Relaxed structures: Fm-3m ZrB12(110) on Pnnm RuSb2(110)

3 cells of ZrB12(110) on 4 of RuSb2(110), with [1-1-2] along [1-10]; the film is strained by +0.1% and −0.9% in the plane and +0.2% along its normal. The learned potential PET-MAD placed the film on the substrate, for up to three pairs of terminations. DFT then relaxed up to 6 Å on each side of the interface, with the rest of the substrate held and the rest of the film rigid, and the same atoms of each slab alone.

The interface (144 B, 40 Ru, 80 Sb and 12 Zr atoms), relaxed in r2SCAN+rVV10:
276
Lattice="0 8.9645 0 -12.8049 0 0 0 0 46.08" pbc="T T F"
Sb -9.603 3.891 6.624
Sb -6.402 3.891 6.624
Sb -3.2 3.891 6.624
Sb 0.001 3.891 6.624
Sb -11.202 8.887 7.567
Sb -8.001 8.887 7.567
Sb -4.799 8.887 7.567
Sb -1.598 8.887 7.567
Ru -11.205 2.451 8.253
Ru -8.003 2.451 8.253
Ru -4.802 2.451 8.253
Ru -1.601 2.451 8.253
Ru -9.603 6.933 8.34
Ru -6.402 6.933 8.34
Ru -3.201 6.933 8.34
Ru 0 6.933 8.34
Sb -11.201 4.994 9.15
Sb -8 4.994 9.15
Sb -4.798 4.994 9.15
Sb -1.597 4.994 9.15
Sb -12.803 1.89 10.314
Sb -9.602 1.89 10.314
Sb -6.401 1.89 10.314
Sb -3.199 1.89 10.314
Sb -9.603 8.002 10.712
Sb -6.402 8.002 10.712
Sb -3.201 8.002 10.712
Sb 0 8.002 10.712
Sb -11.204 4.89 11.98
Sb -8.003 4.89 11.98
Sb -4.802 4.89 11.98
Sb -1.601 4.89 11.98
Ru -9.604 2.922 12.765
Ru -6.403 2.922 12.765
Ru -3.201 2.922 12.765
Ru 0 2.922 12.765
Ru -11.204 7.405 12.765
Ru -8.003 7.405 12.765
Ru -4.802 7.405 12.765
Ru -1.601 7.405 12.765
Sb -11.204 0.955 13.551
Sb -8.003 0.955 13.551
Sb -4.802 0.955 13.551
Sb -1.601 0.955 13.551
Sb -9.604 6.853 14.811
Sb -6.403 6.853 14.811
Sb -3.201 6.853 14.811
Sb 0 6.853 14.811
Sb -9.604 3.994 15.172
Sb -6.403 3.994 15.172
Sb -3.201 3.994 15.172
Sb 0 3.994 15.172
Sb -11.204 0.928 16.432
Sb -8.003 0.928 16.432
Sb -4.802 0.928 16.432
Sb -1.601 0.928 16.432
Ru -11.204 3.442 17.218
Ru -8.003 3.442 17.218
Ru -4.802 3.442 17.218
Ru -1.601 3.442 17.218
Ru -9.604 7.925 17.218
Ru -6.403 7.925 17.218
Ru -3.201 7.925 17.218
Ru 0 7.925 17.218
Sb -11.204 5.957 18.003
Sb -8.003 5.957 18.003
Sb -4.802 5.957 18.003
Sb -1.601 5.957 18.003
Sb -9.604 2.891 19.263
Sb -6.403 2.891 19.263
Sb -3.201 2.891 19.263
Sb 0 2.891 19.263
Sb -9.604 0.032 19.624
Sb -6.403 0.032 19.624
Sb -3.201 0.032 19.624
Sb 0 0.032 19.624
Sb -11.204 5.93 20.884
Sb -8.003 5.93 20.884
Sb -4.802 5.93 20.884
Sb -1.601 5.93 20.884
Ru -9.604 3.962 21.669
Ru -6.403 3.962 21.669
Ru -3.201 3.962 21.669
Ru 0 3.962 21.669
Ru -11.204 8.445 21.669
Ru -8.003 8.445 21.669
Ru -4.802 8.445 21.669
Ru -1.601 8.445 21.669
Sb -11.204 1.994 22.455
Sb -8.003 1.994 22.455
Sb -4.802 1.994 22.455
Sb -1.601 1.994 22.455
Sb -9.596 7.825 23.749
Sb -3.204 7.841 23.698
Sb -6.414 7.912 23.741
Sb 0 7.866 23.745
Sb -6.415 5.052 24.041
Sb -12.798 5.019 24.117
Sb -3.189 4.998 24.087
Sb -9.518 4.971 24.165
Sb -8.09 1.843 25.217
Sb -4.665 1.92 25.183
Sb -11.233 1.913 25.376
Sb -1.587 1.918 25.406
Ru -4.833 4.394 26.029
Ru -3.224 8.881 26.011
Ru -6.33 0.153 26.059
Ru -7.74 4.178 26.097
Ru -11.21 4.462 26.074
Ru -9.669 8.896 26.098
Ru -0.008 8.873 26.118
Ru -1.677 4.485 26.166
Sb -4.992 6.985 26.902
Sb -11.197 6.968 27.056
Sb -1.704 7.018 27.052
Sb -6.223 2.596 27.601
Sb -7.945 7.648 27.818
Sb -12.782 4.005 28.04
Sb -3.399 4.026 28.112
Sb -9.191 3.997 28.232
B -4.467 7.226 29.152
B -2.646 7.161 29.238
B -8.218 5.814 29.252
B -7.974 0.292 29.418
B -8.603 2.07 29.438
B -10.968 3.934 29.507
B -11.952 2.297 29.618
B -2.832 2.562 29.632
B -3.728 5.715 29.584
B -11.441 0.574 29.666
B -6.923 1.804 29.677
B -11.875 5.431 29.721
B -3.445 8.618 29.702
B -9.695 0.75 29.789
B -0.996 3.146 29.908
B -0.84 4.973 30.208
B -6.523 0.218 30.335
B -2.193 5.955 30.323
B -5.096 8.286 30.277
Zr -10.172 7.221 30.614
Zr -5.733 4.093 30.666
Zr -1.654 1.038 30.815
B -9.512 2.086 30.887
B -10.912 3.019 30.918
B -7.952 5.715 30.933
B -5.029 6.58 30.985
B -2.291 7.64 31.049
B -7.861 2.66 31.057
B -10.855 4.736 31.091
B -12.18 8.594 31.117
B -3.585 2.582 31.206
B -7.979 8.642 31.225
B -6.496 1.672 31.342
B -12.524 2.495 31.265
B -3.66 5.536 31.289
B -12.394 5.485 31.362
B -3.722 8.627 31.389
B -9.458 0.528 31.514
B -0.834 3.772 31.511
B -7.913 4.173 31.904
B -9.392 5.176 31.949
B -6.482 6.121 31.909
B -7.941 7.157 32.024
B -0.878 8.097 32.005
B -5.094 2.162 32.096
B -3.735 4.098 32.132
B -12.301 7.029 32.091
B -3.649 7.049 32.143
B -12.384 1.052 32.154
B -3.693 1.099 32.213
B -8.008 1.203 32.183
B -12.012 3.919 32.178
B -10.875 0.106 32.258
B -2.248 3.189 32.272
B -6.519 4.613 32.936
B -5.157 3.637 33.033
B -9.408 6.616 32.955
B -10.841 7.513 33.029
B -0.94 0.58 33.101
B -2.269 1.607 33.093
Zr -5.756 8.582 33.114
Zr -1.615 5.55 33.204
Zr -10.095 2.44 33.297
B -7.968 4.076 33.833
B -9.423 5.066 33.833
B -6.523 6.133 33.831
B -3.663 7.037 33.837
B -12.25 1.108 33.919
B -7.946 1.091 33.857
B -5.159 2.107 33.912
B -12.146 4.022 33.866
B -3.706 4.111 33.921
B -12.257 7.034 33.922
B -7.975 7.122 33.872
B -0.899 8.019 33.894
B -10.819 0.053 33.981
B -3.717 1.087 33.955
B -2.27 3.097 33.995
B -9.394 0.564 34.727
B -7.941 2.599 34.731
B -0.857 3.552 34.727
B -12.21 5.587 34.731
B -5.126 6.54 34.727
B -3.673 8.575 34.731
B -6.503 1.608 34.812
B -12.241 2.535 34.813
B -3.731 2.606 34.805
B -10.771 4.596 34.812
B -3.704 5.523 34.813
B -7.999 5.595 34.805
B -2.234 7.584 34.812
B -7.972 8.511 34.813
B -12.267 8.583 34.805
Zr -1.63 1.139 35.456
Zr -5.899 4.127 35.456
Zr -10.167 7.115 35.456
B -6.476 0.042 35.601
B -9.36 2.068 35.605
B -10.744 3.03 35.601
B -0.824 5.056 35.605
B -2.207 6.019 35.601
B -5.092 8.045 35.605
B -9.35 0.511 36.487
B -7.882 2.576 36.489
B -3.789 2.653 36.483
B -0.814 3.499 36.487
B -12.15 5.564 36.489
B -8.057 5.641 36.483
B -5.082 6.487 36.487
B -12.325 8.63 36.483
B -3.614 8.552 36.489
B -6.494 1.47 36.659
B -12.105 2.574 36.654
B -10.762 4.458 36.659
B -3.568 5.562 36.654
B -2.226 7.446 36.659
B -7.837 8.55 36.654
B -3.568 1.067 37.268
B -2.212 2.968 37.257
B -7.836 4.055 37.268
B -6.48 5.956 37.257
B -12.105 7.043 37.268
B -10.748 8.944 37.257
B -7.999 1.114 37.542
B -12.268 4.102 37.542
B -3.731 7.09 37.542
B -12.034 1.063 37.58
B -5.023 1.915 37.57
B -3.497 4.051 37.58
B -9.291 4.903 37.57
B -7.766 7.039 37.58
B -0.754 7.891 37.57
Zr -10.024 2.52 37.899
Zr -1.487 5.508 37.899
Zr -5.756 8.496 37.899
B -0.716 0.503 38.165
B -4.984 3.491 38.165
B -9.252 6.48 38.165
B -2.129 1.49 38.287
B -6.398 4.479 38.287
B -10.666 7.467 38.287
B -11.142 0.062 38.966
B -3.765 1.445 38.977
B -2.605 3.05 38.966
B -8.034 4.434 38.977
B -6.874 6.038 38.966
B -12.302 7.422 38.977
B -8.334 1.355 39.268
B -12.602 4.343 39.268
B -4.066 7.331 39.268
B -9.724 0.616 39.532
B -8.096 2.913 39.526
B -1.188 3.604 39.532
B -12.364 5.901 39.526
B -5.456 6.592 39.532
B -3.827 8.889 39.526

The strained slab of Fm-3m ZrB12(110) alone (144 B and 12 Zr atoms), relaxed in r2SCAN+rVV10:
156
Lattice="0 8.9645 0 -12.8049 0 0 0 0 24" pbc="T T F"
B -5.984 1.812 6.905
B -3.63 0.103 7.003
B -5.311 0.242 6.997
B -12.283 2.186 7.043
B -10.379 4.819 6.989
B -0.345 3.538 7.141
B -8.6 0.288 7.209
B -10.158 0.551 7.155
B -4.302 1.71 7.202
B -11.958 5.157 7.155
B -2.863 7.63 7.207
B -7.543 2.149 7.315
B -4.016 6.081 7.274
B -6.956 0.451 7.36
B -11.837 0.563 7.37
B -8.879 5.24 7.431
B -4.628 7.719 7.412
B -10.793 3.148 7.484
B -9.319 2.063 7.574
B -0.803 5.084 7.611
B -2.273 6.083 7.663
Zr -1.551 1.095 8.235
Zr -5.754 4.033 8.189
Zr -10.17 7.124 8.263
B -3.74 2.506 8.722
B -7.981 5.638 8.707
B -5.01 6.566 8.733
B -6.676 1.544 8.848
B -12.139 2.687 8.82
B -10.859 4.54 8.807
B -12.291 5.594 8.849
B -3.615 5.558 8.84
B -12.291 8.646 8.79
B -9.384 0.657 8.87
B -8.099 2.562 8.919
B -0.844 3.672 8.858
B -2.213 7.443 8.889
B -3.56 8.491 8.868
B -7.853 8.714 8.851
B -6.465 6.103 9.536
B -2.248 3.07 9.611
B -3.709 4.075 9.609
B -12.205 7.084 9.634
B -7.896 7.198 9.627
B -10.774 0.177 9.733
B -3.709 1.004 9.703
B -12.176 1.23 9.722
B -5.212 1.998 9.687
B -8.007 4.064 9.663
B -9.458 5.072 9.661
B -0.882 8.049 9.686
B -12.238 4.115 9.816
B -3.695 7.032 9.843
B -8.002 1.114 9.875
B -5.151 3.584 10.536
B -6.522 4.572 10.51
B -9.385 6.623 10.514
B -0.849 0.637 10.56
B -2.245 1.574 10.575
Zr -1.513 5.552 10.628
B -10.778 7.58 10.589
Zr -10.062 2.583 10.778
Zr -5.808 8.554 10.782
B -3.705 4.121 11.443
B -6.517 6.097 11.424
B -10.792 0.116 11.511
B -12.238 1.149 11.501
B -7.937 1.081 11.49
B -3.684 1.083 11.492
B -5.159 2.089 11.484
B -2.255 3.108 11.454
B -12.185 4.072 11.459
B -7.939 4.091 11.486
B -9.41 5.097 11.475
B -12.236 7.067 11.46
B -7.959 7.128 11.456
B -3.669 7.061 11.472
B -0.88 8.078 11.479
B -9.388 0.582 12.299
B -7.935 2.617 12.303
B -0.852 3.57 12.299
B -12.204 5.605 12.303
B -5.12 6.558 12.299
B -3.667 8.593 12.303
B -6.497 1.626 12.384
B -12.235 2.554 12.385
B -3.725 2.625 12.377
B -10.765 4.614 12.384
B -3.698 5.542 12.385
B -7.993 5.613 12.377
B -2.228 7.603 12.384
B -7.966 8.53 12.385
B -12.261 8.601 12.377
Zr -1.624 1.157 13.028
Zr -5.893 4.146 13.028
Zr -10.161 7.134 13.028
B -6.47 0.061 13.173
B -9.354 2.087 13.177
B -10.738 3.049 13.173
B -0.818 5.075 13.177
B -2.201 6.037 13.173
B -5.086 8.063 13.177
B -9.345 0.529 14.059
B -7.876 2.594 14.061
B -3.783 2.672 14.055
B -0.808 3.518 14.059
B -12.145 5.582 14.061
B -8.051 5.66 14.055
B -5.076 6.506 14.059
B -12.32 8.648 14.055
B -3.608 8.571 14.061
B -6.488 1.489 14.231
B -12.099 2.593 14.226
B -10.757 4.477 14.231
B -3.563 5.581 14.226
B -2.22 7.465 14.231
B -7.831 8.569 14.226
B -3.562 1.086 14.84
B -2.206 2.986 14.829
B -7.83 4.074 14.84
B -6.474 5.975 14.829
B -12.099 7.062 14.84
B -10.742 8.963 14.829
B -7.993 1.132 15.114
B -5.017 1.933 15.142
B -12.262 4.12 15.114
B -9.285 4.922 15.142
B -3.725 7.108 15.114
B -0.748 7.91 15.142
B -12.028 1.081 15.152
B -3.491 4.07 15.152
B -7.76 7.058 15.152
Zr -10.018 2.538 15.471
Zr -1.481 5.527 15.471
Zr -5.75 8.515 15.471
B -0.71 0.522 15.737
B -4.978 3.51 15.737
B -9.246 6.498 15.737
B -2.123 1.509 15.859
B -6.392 4.497 15.859
B -10.66 7.485 15.859
B -11.136 0.08 16.538
B -3.759 1.464 16.55
B -2.6 3.068 16.538
B -8.028 4.452 16.55
B -6.868 6.057 16.538
B -12.296 7.44 16.55
B -8.328 1.373 16.84
B -12.596 4.362 16.84
B -4.06 7.35 16.84
B -9.718 0.634 17.105
B -8.09 2.931 17.098
B -1.182 3.622 17.105
B -12.358 5.919 17.098
B -5.45 6.61 17.105
B -3.822 8.907 17.098
